Relaxed structures from a DFT study of Ti on Si's site in SiC (F-43m)

They can include metastable forms and reference structures, such as a clean host or a free molecule. Learned potentials proposed many of the starting structures, and made any amorphous part.

A periodic cell (C128Si127Ti), relaxed in HSE06:
256
Lattice="-8.6976 8.6976 8.6976 8.6976 -8.6976 8.6976 8.6976 8.6976 -8.6976" pbc="T T T"
C 7.547 7.547 -7.547
Si 8.696 6.507 -6.507
Si 6.506 8.697 -6.507
C 7.609 5.422 -5.423
C 5.422 7.609 -5.423
Si 4.348 4.348 -4.349
Si 8.698 4.342 -4.342
Si 6.521 6.521 -4.346
Si 4.342 8.698 -4.342
C 3.261 3.262 -3.262
C 7.61 3.257 -3.257
C 11.957 3.263 -3.263
C 5.434 5.435 -3.26
C 9.785 5.435 -3.26
C 3.257 7.611 -3.258
C 7.61 7.61 -3.262
C 5.435 9.785 -3.26
C 3.263 11.957 -3.263
Si 4.351 2.176 -2.176
Si 8.698 2.172 -2.172
Si 13.043 2.177 -2.177
Si 6.524 4.348 -2.174
Si 10.871 4.349 -2.174
Si 2.176 4.352 -2.176
Si 4.348 6.524 -2.174
Si 8.697 6.523 -2.175
Si 2.172 8.698 -2.172
Si 6.523 8.698 -2.175
Si 4.349 10.871 -2.174
Si 2.176 13.043 -2.177
C 3.264 1.089 -1.089
C 7.61 1.086 -1.086
C 11.959 1.088 -1.088
C 1.088 3.264 -1.089
C 5.437 3.263 -1.087
C 9.785 3.261 -1.087
C 3.262 5.437 -1.087
C 7.611 5.436 -1.087
C 1.086 7.61 -1.086
C 5.436 7.611 -1.087
C 3.261 9.785 -1.087
C 1.087 11.959 -1.088
Ti 0 0 0
Si 4.349 0 0
Si 8.697 0 0
Si 13.046 0 0
Si 2.191 2.191 0.001
Si 6.523 2.174 0
Si 10.872 2.174 0
Si 0 4.349 0
Si 8.697 4.349 0
Si 4.355 4.356 -0.001
Si 2.174 6.523 0
Si 6.525 6.525 0
Si 0 8.698 0
Si 4.349 8.698 0
Si 2.174 10.872 0
Si 0 13.046 0
C 3.264 -1.089 1.089
C 7.61 -1.086 1.086
C 11.959 -1.088 1.087
C 5.436 1.088 1.087
C 9.785 1.086 1.086
C 14.131 1.089 1.089
C -1.089 3.264 1.089
C 3.275 3.275 1.088
C 7.61 3.261 1.086
C 11.958 3.263 1.087
C 1.087 5.436 1.087
C 5.44 5.44 1.087
C 9.784 5.436 1.087
C -1.086 7.61 1.086
C 3.261 7.61 1.086
C 7.611 7.612 1.087
C 1.086 9.785 1.086
C 5.436 9.784 1.087
C -1.088 11.959 1.087
C 3.262 11.958 1.087
C 1.088 14.131 1.089
C 1.15 1.15 1.15
Si 4.351 -2.176 2.176
Si 8.698 -2.172 2.172
Si 13.043 -2.177 2.176
Si 2.191 0.001 2.191
Si 6.523 0 2.174
Si 10.872 0 2.174
Si 0.001 2.191 2.191
Si 4.352 2.177 2.176
Si 8.697 2.172 2.172
Si 13.043 2.176 2.176
Si 6.524 4.349 2.173
Si 10.871 4.348 2.174
Si -2.176 4.352 2.176
Si 2.176 4.352 2.176
Si 0 6.523 2.174
Si 4.349 6.524 2.173
Si 8.697 6.523 2.174
Si -2.172 8.698 2.172
Si 2.172 8.697 2.172
Si 6.523 8.698 2.174
Si 0 10.872 2.174
Si 4.348 10.871 2.174
Si -2.177 13.043 2.176
Si 2.176 13.044 2.176
C 3.261 -3.262 3.262
C 7.61 -3.257 3.257
C 11.957 -3.263 3.263
C 1.088 -1.089 3.264
C 5.437 -1.087 3.263
C 9.785 -1.087 3.261
C -1.089 1.089 3.264
C 3.275 1.088 3.275
C 7.61 1.087 3.261
C 11.958 1.087 3.263
C -3.262 3.262 3.262
C 1.088 3.275 3.275
C 5.438 3.263 3.263
C 9.784 3.257 3.257
C -1.087 5.437 3.263
C 3.263 5.438 3.263
C 7.61 5.435 3.26
C -3.258 7.611 3.257
C 1.086 7.61 3.261
C 5.435 7.61 3.26
C -1.087 9.785 3.261
C 3.257 9.785 3.257
C -3.263 11.957 3.263
C 1.087 11.958 3.263
Si 4.348 -4.348 4.348
Si 8.698 -4.342 4.342
Si 6.524 -2.174 4.348
Si 10.871 -2.174 4.349
Si 0 0 4.349
Si 8.697 0 4.349
Si 6.524 2.173 4.349
Si 10.871 2.174 4.348
Si -4.349 4.348 4.348
Si 4.349 4.349 4.349
Si 8.697 4.342 4.342
Si -2.174 6.524 4.348
Si 2.173 6.524 4.349
Si 6.522 6.522 4.346
Si -4.342 8.698 4.342
Si 0 8.698 4.349
Si 4.342 8.697 4.342
Si -2.174 10.871 4.349
Si 2.173 10.871 4.348
Si 2.176 -2.176 4.352
Si 4.355 0 4.356
Si -2.176 2.176 4.352
Si 2.176 2.177 4.352
Si -0.001 4.356 4.356
C 7.609 -5.422 5.422
C 5.434 -3.26 5.435
C 9.785 -3.26 5.435
C 3.262 -1.087 5.437
C 7.611 -1.087 5.436
C 1.087 1.088 5.436
C 5.44 1.087 5.44
C 9.784 1.087 5.436
C -1.087 3.263 5.437
C 3.263 3.263 5.438
C 7.61 3.26 5.435
C -3.26 5.435 5.435
C 1.087 5.44 5.44
C 5.436 5.436 5.436
C 9.786 5.422 5.422
C -5.423 7.609 5.422
C -1.088 7.611 5.436
C 3.26 7.61 5.435
C 7.609 7.609 5.433
C -3.26 9.785 5.435
C 1.087 9.784 5.436
C 5.422 9.786 5.422
Si 8.696 -6.507 6.507
Si 6.521 -4.346 6.521
Si 4.348 -2.174 6.524
Si 8.697 -2.174 6.523
Si 2.174 0 6.523
Si 6.525 0 6.525
Si 0 2.174 6.523
Si 4.349 2.173 6.524
Si 8.697 2.174 6.523
Si -2.174 4.348 6.524
Si 2.173 4.349 6.524
Si 6.522 4.346 6.522
Si -4.346 6.521 6.521
Si 0 6.525 6.525
Si 4.346 6.522 6.522
Si 8.698 6.507 6.507
Si -6.507 8.697 6.507
Si -2.175 8.698 6.523
Si 2.174 8.698 6.523
Si 6.506 8.699 6.507
C 7.547 -7.547 7.547
C -7.548 7.547 7.547
C 5.422 -5.422 7.609
C 3.257 -3.257 7.611
C 7.61 -3.262 7.61
C 1.086 -1.086 7.61
C 5.436 -1.087 7.611
C -1.086 1.086 7.61
C 3.261 1.087 7.61
C 7.611 1.088 7.611
C -3.258 3.257 7.611
C 1.086 3.261 7.61
C 5.435 3.26 7.61
C -5.423 5.422 7.609
C -1.088 5.436 7.611
C 3.26 5.435 7.61
C 7.609 5.433 7.609
C -3.262 7.61 7.61
C 1.087 7.612 7.611
C 5.433 7.609 7.609
Si 6.506 -6.507 8.696
Si 4.342 -4.342 8.698
Si 2.172 -2.172 8.698
Si 6.523 -2.174 8.698
Si 0 0 8.698
Si 4.349 0 8.698
Si -2.172 2.172 8.698
Si 2.172 2.172 8.697
Si 6.523 2.174 8.697
Si -4.342 4.342 8.698
Si 0 4.349 8.698
Si 4.342 4.342 8.697
Si -6.507 6.507 8.696
Si -2.175 6.523 8.698
Si 2.174 6.523 8.697
Si 6.506 6.507 8.699
C 5.435 -3.26 9.785
C 3.261 -1.087 9.785
C 1.086 1.086 9.785
C 5.436 1.087 9.784
C -1.087 3.261 9.785
C 3.257 3.257 9.784
C -3.26 5.435 9.785
C 1.087 5.436 9.784
C 5.422 5.422 9.786
Si 4.349 -2.173 10.871
Si 2.174 0 10.872
Si 0 2.174 10.872
Si 4.348 2.174 10.871
Si -2.174 4.349 10.871
Si 2.173 4.348 10.871
C 3.263 -3.263 11.957
C 1.087 -1.088 11.959
C -1.088 1.088 11.959
C 3.262 1.087 11.958
C -3.263 3.263 11.957
C 1.087 3.263 11.958
Si 2.176 -2.177 13.043
Si 0 0 13.046
Si -2.177 2.177 13.043
Si 2.176 2.176 13.043
C 1.088 1.089 14.131

A periodic cell (C128Si127Ti), relaxed in DD-r2SCAN (15.3% exact exchange):
256
Lattice="-8.6887 8.6887 8.6887 8.6887 -8.6887 8.6887 8.6887 8.6887 -8.6887" pbc="T T T"
C 7.537 7.538 -7.538
Si 8.686 6.5 -6.5
Si 6.499 8.687 -6.5
C 7.6 5.417 -5.416
C 5.416 7.602 -5.416
Si 4.343 4.344 -4.343
Si 8.688 4.337 -4.337
Si 6.513 6.514 -4.34
Si 4.336 8.689 -4.337
C 3.257 3.258 -3.258
C 7.602 3.254 -3.254
C 11.944 3.26 -3.259
C 5.428 5.429 -3.256
C 9.774 5.429 -3.256
C 3.253 7.603 -3.254
C 7.601 7.602 -3.258
C 5.428 9.775 -3.256
C 3.258 11.945 -3.259
Si 4.346 2.173 -2.173
Si 8.688 2.17 -2.169
Si 13.028 2.174 -2.174
Si 2.172 4.347 -2.173
Si 6.516 4.344 -2.171
Si 10.859 4.345 -2.171
Si 4.343 6.517 -2.171
Si 8.688 6.517 -2.172
Si 2.169 8.689 -2.169
Si 6.515 8.689 -2.172
Si 4.344 10.86 -2.171
Si 2.173 13.029 -2.174
C 3.26 1.087 -1.087
C 7.601 1.085 -1.085
C 11.946 1.086 -1.086
C 1.086 3.261 -1.087
C 5.431 3.259 -1.086
C 9.774 3.258 -1.085
C 3.258 5.432 -1.086
C 7.602 5.431 -1.086
C 1.084 7.602 -1.085
C 5.43 7.603 -1.086
C 3.257 9.775 -1.085
C 1.085 11.947 -1.086
Ti -0.001 0 0
Si 4.344 0 0
Si 8.687 0 0
Si 13.031 0 0
Si 2.187 2.189 0.002
Si 6.515 2.172 0
Si 10.86 2.172 0.001
Si -0.001 4.345 0
Si 8.687 4.344 0
Si 4.35 4.351 0
Si 2.171 6.516 0
Si 6.517 6.519 0
Si -0.001 8.689 0
Si 4.343 8.689 0
Si 2.171 10.861 0.001
Si -0.001 13.032 0
C 3.26 -1.087 1.088
C 7.601 -1.085 1.086
C 11.946 -1.086 1.087
C 5.429 1.086 1.087
C 9.774 1.085 1.086
C 14.115 1.087 1.088
C -1.089 3.261 1.088
C 3.271 3.272 1.088
C 7.601 3.258 1.086
C 11.944 3.259 1.087
C 1.085 5.43 1.087
C 5.433 5.435 1.086
C 9.773 5.431 1.087
C -1.086 7.602 1.085
C 3.257 7.602 1.086
C 7.602 7.604 1.087
C 1.084 9.775 1.086
C 5.43 9.774 1.087
C -1.088 11.947 1.087
C 3.258 11.946 1.087
C 1.086 14.116 1.088
C 1.149 1.15 1.151
Si 4.346 -2.174 2.174
Si 8.688 -2.17 2.17
Si 13.028 -2.174 2.175
Si 2.187 0.001 2.189
Si 6.515 0 2.173
Si 10.86 0 2.173
Si 0 2.189 2.189
Si 4.347 2.174 2.175
Si 8.687 2.17 2.17
Si 13.029 2.173 2.174
Si -2.175 4.347 2.174
Si 2.173 4.348 2.175
Si 6.516 4.345 2.172
Si 10.859 4.344 2.172
Si -0.001 6.516 2.173
Si 4.344 6.517 2.172
Si 8.687 6.517 2.173
Si -2.171 8.689 2.17
Si 2.169 8.689 2.17
Si 6.515 8.689 2.173
Si -0.001 10.861 2.173
Si 4.343 10.86 2.172
Si -2.176 13.029 2.175
Si 2.172 13.03 2.174
C 3.257 -3.258 3.259
C 7.602 -3.254 3.255
C 11.944 -3.26 3.26
C 1.086 -1.087 3.261
C 5.431 -1.086 3.26
C 9.774 -1.086 3.258
C -1.089 1.087 3.261
C 3.271 1.087 3.272
C 7.601 1.085 3.258
C 11.944 1.086 3.26
C -3.259 3.258 3.259
C 1.086 3.272 3.272
C 5.431 3.26 3.26
C 9.773 3.254 3.255
C -1.087 5.432 3.26
C 3.258 5.433 3.26
C 7.601 5.429 3.257
C -3.255 7.603 3.254
C 1.084 7.602 3.258
C 5.428 7.603 3.257
C -1.087 9.775 3.258
C 3.253 9.774 3.254
C -3.261 11.945 3.26
C 1.085 11.946 3.26
Si 4.343 -4.344 4.344
Si 8.688 -4.337 4.338
Si 2.172 -2.174 4.348
Si 6.516 -2.171 4.344
Si 10.859 -2.171 4.345
Si -0.001 0 4.346
Si 8.687 0 4.345
Si -2.175 2.174 4.348
Si 2.173 2.174 4.348
Si 6.516 2.171 4.345
Si 10.859 2.171 4.344
Si -4.345 4.344 4.344
Si 4.344 4.345 4.345
Si 8.687 4.337 4.338
Si -2.173 6.517 4.344
Si 2.17 6.517 4.345
Si 6.514 6.515 4.342
Si -4.339 8.689 4.338
Si -0.001 8.689 4.345
Si 4.336 8.688 4.338
Si -2.172 10.86 4.345
Si 2.17 10.86 4.344
Si 4.35 0 4.352
Si -0.002 4.351 4.352
C 7.6 -5.417 5.417
C 5.428 -3.256 5.43
C 9.774 -3.257 5.43
C 3.258 -1.086 5.432
C 7.602 -1.086 5.431
C 1.085 1.086 5.431
C 5.433 1.086 5.435
C 9.773 1.086 5.431
C -1.087 3.259 5.432
C 3.258 3.26 5.433
C 7.601 3.257 5.43
C -3.257 5.429 5.429
C 1.085 5.435 5.435
C 5.429 5.43 5.431
C 9.775 5.417 5.417
C -5.418 7.601 5.417
C -1.087 7.603 5.431
C 3.256 7.603 5.43
C 7.6 7.601 5.428
C -3.258 9.775 5.43
C 1.085 9.774 5.431
C 5.416 9.776 5.417
Si 8.686 -6.5 6.501
Si 6.513 -4.341 6.515
Si 4.343 -2.171 6.518
Si 8.688 -2.172 6.517
Si 2.171 0 6.517
Si 6.518 0 6.519
Si -0.001 2.172 6.517
Si 4.344 2.171 6.518
Si 8.687 2.172 6.517
Si -2.173 4.344 6.518
Si 2.17 4.345 6.518
Si 6.514 4.342 6.516
Si -4.342 6.514 6.515
Si -0.001 6.519 6.519
Si 4.34 6.515 6.516
Si 8.689 6.5 6.501
Si -6.501 8.687 6.501
Si -2.173 8.689 6.517
Si 2.171 8.689 6.517
Si 6.499 8.69 6.501
C 7.537 -7.538 7.539
C -7.539 7.538 7.539
C 5.416 -5.417 7.602
C 3.253 -3.254 7.603
C 7.601 -3.258 7.603
C 1.084 -1.085 7.603
C 5.43 -1.086 7.604
C -1.086 1.085 7.603
C 3.257 1.086 7.603
C 7.602 1.086 7.604
C -3.255 3.254 7.603
C 1.084 3.258 7.603
C 5.428 3.257 7.603
C -5.418 5.417 7.602
C -1.087 5.431 7.604
C 3.256 5.429 7.603
C 7.6 5.428 7.602
C -3.26 7.602 7.603
C 1.085 7.604 7.604
C 5.427 7.601 7.602
Si 6.499 -6.5 8.688
Si 4.336 -4.337 8.69
Si 2.169 -2.17 8.689
Si 6.515 -2.172 8.689
Si -0.001 0 8.689
Si 4.343 0 8.689
Si -2.171 2.17 8.689
Si 2.169 2.17 8.689
Si 6.515 2.172 8.689
Si -4.339 4.337 8.689
Si -0.001 4.344 8.689
Si 4.336 4.337 8.689
Si -6.501 6.5 8.688
Si -2.173 6.517 8.689
Si 2.171 6.517 8.689
Si 6.499 6.5 8.691
C 5.428 -3.257 9.775
C 3.257 -1.086 9.775
C 1.084 1.085 9.776
C 5.43 1.086 9.775
C -1.087 3.258 9.775
C 3.253 3.254 9.775
C -3.258 5.429 9.775
C 1.085 5.431 9.775
C 5.416 5.417 9.776
Si 4.344 -2.171 10.861
Si 2.171 0 10.861
Si -0.001 2.172 10.861
Si 4.343 2.171 10.86
Si -2.172 4.345 10.861
Si 2.17 4.344 10.86
C 3.259 -3.26 11.945
C 1.085 -1.086 11.948
C -1.088 1.086 11.948
C 3.258 1.086 11.946
C -3.261 3.26 11.945
C 1.085 3.259 11.946
Si 2.173 -2.175 13.03
Si -0.001 0 13.033
Si -2.176 2.174 13.03
Si 2.172 2.174 13.031
C 1.086 1.087 14.117

A periodic cell (C128Si127Ti), relaxed in r2SCAN:
256
Lattice="-8.7134 8.7134 8.7134 8.7134 -8.7134 8.7134 8.7134 8.7134 -8.7134" pbc="T T T"
C 7.557 7.558 -7.558
Si 8.711 6.519 -6.519
Si 6.518 8.712 -6.519
C 7.622 5.432 -5.432
C 5.431 7.623 -5.432
Si 4.355 4.356 -4.356
Si 6.532 6.533 -4.353
Si 8.713 4.35 -4.349
Si 4.349 8.714 -4.349
C 3.266 3.268 -3.267
C 7.623 3.263 -3.263
C 11.978 3.269 -3.268
C 5.443 5.444 -3.265
C 9.801 5.445 -3.266
C 3.262 7.625 -3.263
C 7.623 7.624 -3.267
C 5.444 9.803 -3.266
C 3.268 11.979 -3.268
Si 4.358 2.18 -2.179
Si 8.712 2.176 -2.176
Si 13.065 2.181 -2.18
Si 2.179 4.359 -2.179
Si 6.535 4.356 -2.177
Si 10.89 4.357 -2.177
Si 4.355 6.536 -2.177
Si 8.712 6.535 -2.178
Si 2.175 8.714 -2.176
Si 6.534 8.713 -2.178
Si 4.356 10.891 -2.177
Si 2.179 13.067 -2.18
C 3.269 1.09 -1.09
C 7.623 1.088 -1.088
C 11.98 1.089 -1.089
C 1.089 3.27 -1.09
C 5.446 3.268 -1.089
C 9.802 3.267 -1.088
C 3.267 5.447 -1.089
C 7.624 5.446 -1.089
C 1.087 7.624 -1.088
C 5.445 7.625 -1.089
C 3.266 9.803 -1.088
C 1.088 11.981 -1.089
Ti -0.001 0 0
Si 4.356 0 0
Si 8.712 0 0
Si 13.068 0 0
Si 2.193 2.194 0.002
Si 6.534 2.178 0
Si 10.891 2.178 0.001
Si -0.001 4.357 0
Si 4.362 4.364 0
Si 8.712 4.357 0.001
Si 2.177 6.535 0
Si 6.536 6.537 0
Si -0.001 8.713 0
Si 4.356 8.713 0
Si 2.177 10.892 0.001
Si -0.001 13.069 0
C 3.269 -1.091 1.091
C 7.623 -1.088 1.089
C 11.98 -1.09 1.09
C 5.445 1.09 1.09
C 9.802 1.088 1.089
C 14.156 1.09 1.091
C -1.092 3.27 1.091
C 3.28 3.281 1.091
C 7.623 3.267 1.089
C 11.978 3.268 1.09
C 1.088 5.446 1.09
C 9.801 5.446 1.09
C 5.449 5.45 1.089
C -1.089 7.624 1.089
C 3.266 7.624 1.089
C 7.624 7.625 1.09
C 1.087 9.803 1.089
C 5.445 9.802 1.09
C -1.091 11.981 1.09
C 3.267 11.98 1.09
C 1.089 14.157 1.091
C 1.154 1.155 1.156
Si 4.358 -2.18 2.18
Si 8.712 -2.176 2.177
Si 13.065 -2.181 2.181
Si 2.193 0.001 2.195
Si 6.534 0 2.179
Si 10.891 0 2.179
Si 0 2.194 2.195
Si 4.359 2.181 2.181
Si 8.712 2.176 2.177
Si 13.066 2.18 2.18
Si -2.181 4.359 2.18
Si 2.179 4.36 2.181
Si 6.535 4.357 2.178
Si 10.89 4.356 2.178
Si -0.001 6.535 2.179
Si 4.356 6.536 2.178
Si 8.712 6.535 2.179
Si -2.177 8.714 2.177
Si 2.175 8.713 2.177
Si 6.534 8.713 2.179
Si -0.001 10.892 2.179
Si 4.355 10.891 2.178
Si -2.182 13.067 2.181
Si 2.179 13.067 2.18
C 3.266 -3.268 3.268
C 7.623 -3.263 3.264
C 11.978 -3.269 3.269
C 1.089 -1.091 3.271
C 5.446 -1.089 3.269
C 9.802 -1.089 3.268
C -1.092 1.09 3.271
C 3.28 1.09 3.282
C 7.623 1.089 3.268
C 11.978 1.089 3.269
C -3.269 3.268 3.268
C 1.089 3.281 3.282
C 5.447 3.269 3.269
C 9.801 3.263 3.264
C -1.09 5.447 3.269
C 3.268 5.448 3.269
C 7.623 5.445 3.267
C -3.264 7.625 3.264
C 1.087 7.624 3.268
C 5.444 7.624 3.267
C -1.09 9.803 3.268
C 3.262 9.802 3.264
C -3.27 11.979 3.269
C 1.088 11.98 3.269
Si 4.355 -4.356 4.357
Si 8.713 -4.35 4.35
Si 2.179 -2.18 4.36
Si 6.535 -2.178 4.357
Si 10.89 -2.177 4.358
Si -0.001 0 4.358
Si 4.362 0 4.364
Si 8.712 0 4.357
Si -2.181 2.18 4.36
Si 2.179 2.181 4.361
Si 6.535 2.177 4.358
Si 10.89 2.178 4.357
Si 8.712 4.35 4.35
Si -4.357 4.356 4.357
Si -0.002 4.364 4.364
Si 4.356 4.357 4.358
Si -2.179 6.536 4.357
Si 2.176 6.536 4.358
Si 6.533 6.534 4.355
Si -4.351 8.714 4.35
Si -0.001 8.713 4.357
Si 4.349 8.713 4.35
Si -2.179 10.891 4.358
Si 2.176 10.891 4.357
C 7.622 -5.432 5.433
C 5.443 -3.265 5.445
C 9.801 -3.266 5.445
C 3.267 -1.089 5.448
C 7.624 -1.089 5.447
C 1.088 1.089 5.446
C 9.801 1.089 5.447
C -1.09 3.268 5.448
C 3.268 3.269 5.449
C 7.623 3.266 5.445
C -3.267 5.444 5.445
C 5.445 5.446 5.446
C 9.802 5.432 5.433
C -5.433 7.623 5.433
C -1.09 7.625 5.447
C 3.265 7.624 5.445
C 7.622 7.623 5.444
C -3.267 9.803 5.445
C 1.088 9.802 5.447
C 5.431 9.804 5.433
C 5.449 1.089 5.451
C 1.088 5.45 5.451
Si 8.711 -6.519 6.519
Si 6.532 -4.353 6.533
Si 4.355 -2.178 6.536
Si 8.712 -2.178 6.536
Si 2.177 0 6.536
Si 6.536 0 6.538
Si -0.001 2.178 6.536
Si 4.356 2.177 6.536
Si 8.712 2.178 6.536
Si -2.179 4.356 6.536
Si 2.176 4.357 6.536
Si 6.533 4.354 6.534
Si -4.354 6.533 6.533
Si -0.001 6.537 6.538
Si 4.353 6.534 6.534
Si 8.714 6.519 6.52
Si -6.52 8.712 6.52
Si -2.18 8.713 6.536
Si 2.177 8.713 6.536
Si 6.518 8.715 6.52
C 7.557 -7.558 7.558
C 5.431 -5.432 7.624
C 3.262 -3.263 7.625
C 7.623 -3.268 7.624
C 1.087 -1.088 7.624
C 5.445 -1.089 7.625
C -1.089 1.088 7.624
C 3.266 1.089 7.625
C 7.624 1.089 7.626
C -3.264 3.263 7.625
C 1.087 3.267 7.625
C 5.444 3.266 7.625
C -5.433 5.432 7.624
C -1.09 5.446 7.625
C 3.265 5.445 7.625
C 7.622 5.443 7.623
C -7.559 7.558 7.559
C -3.269 7.624 7.624
C 1.088 7.625 7.626
C 5.442 7.623 7.623
Si 6.518 -6.519 8.712
Si 4.349 -4.35 8.714
Si 2.175 -2.176 8.714
Si 6.534 -2.178 8.714
Si -0.001 0 8.714
Si 4.356 0 8.714
Si -2.177 2.176 8.714
Si 2.175 2.176 8.714
Si 6.534 2.178 8.714
Si -4.351 4.35 8.714
Si 4.349 4.35 8.713
Si -0.001 4.357 8.714
Si -6.52 6.519 8.713
Si -2.18 6.535 8.714
Si 2.177 6.535 8.714
Si 6.518 6.519 8.715
C 5.444 -3.266 9.803
C 3.266 -1.089 9.803
C 1.087 1.088 9.803
C 5.445 1.089 9.802
C -1.09 3.267 9.803
C 3.262 3.263 9.803
C -3.267 5.445 9.803
C 1.088 5.446 9.803
C 5.431 5.432 9.804
Si 4.356 -2.178 10.892
Si 2.177 0 10.892
Si -0.001 2.178 10.892
Si 4.355 2.178 10.891
Si -2.179 4.357 10.892
Si 2.176 4.356 10.891
C 3.268 -3.269 11.979
C 1.088 -1.09 11.982
C -1.091 1.09 11.982
C 3.267 1.089 11.98
C -3.27 3.269 11.979
C 1.088 3.268 11.98
Si 2.179 -2.181 13.067
Si -0.001 0 13.07
Si -2.182 2.181 13.067
Si 2.179 2.18 13.068
C 1.089 1.09 14.157
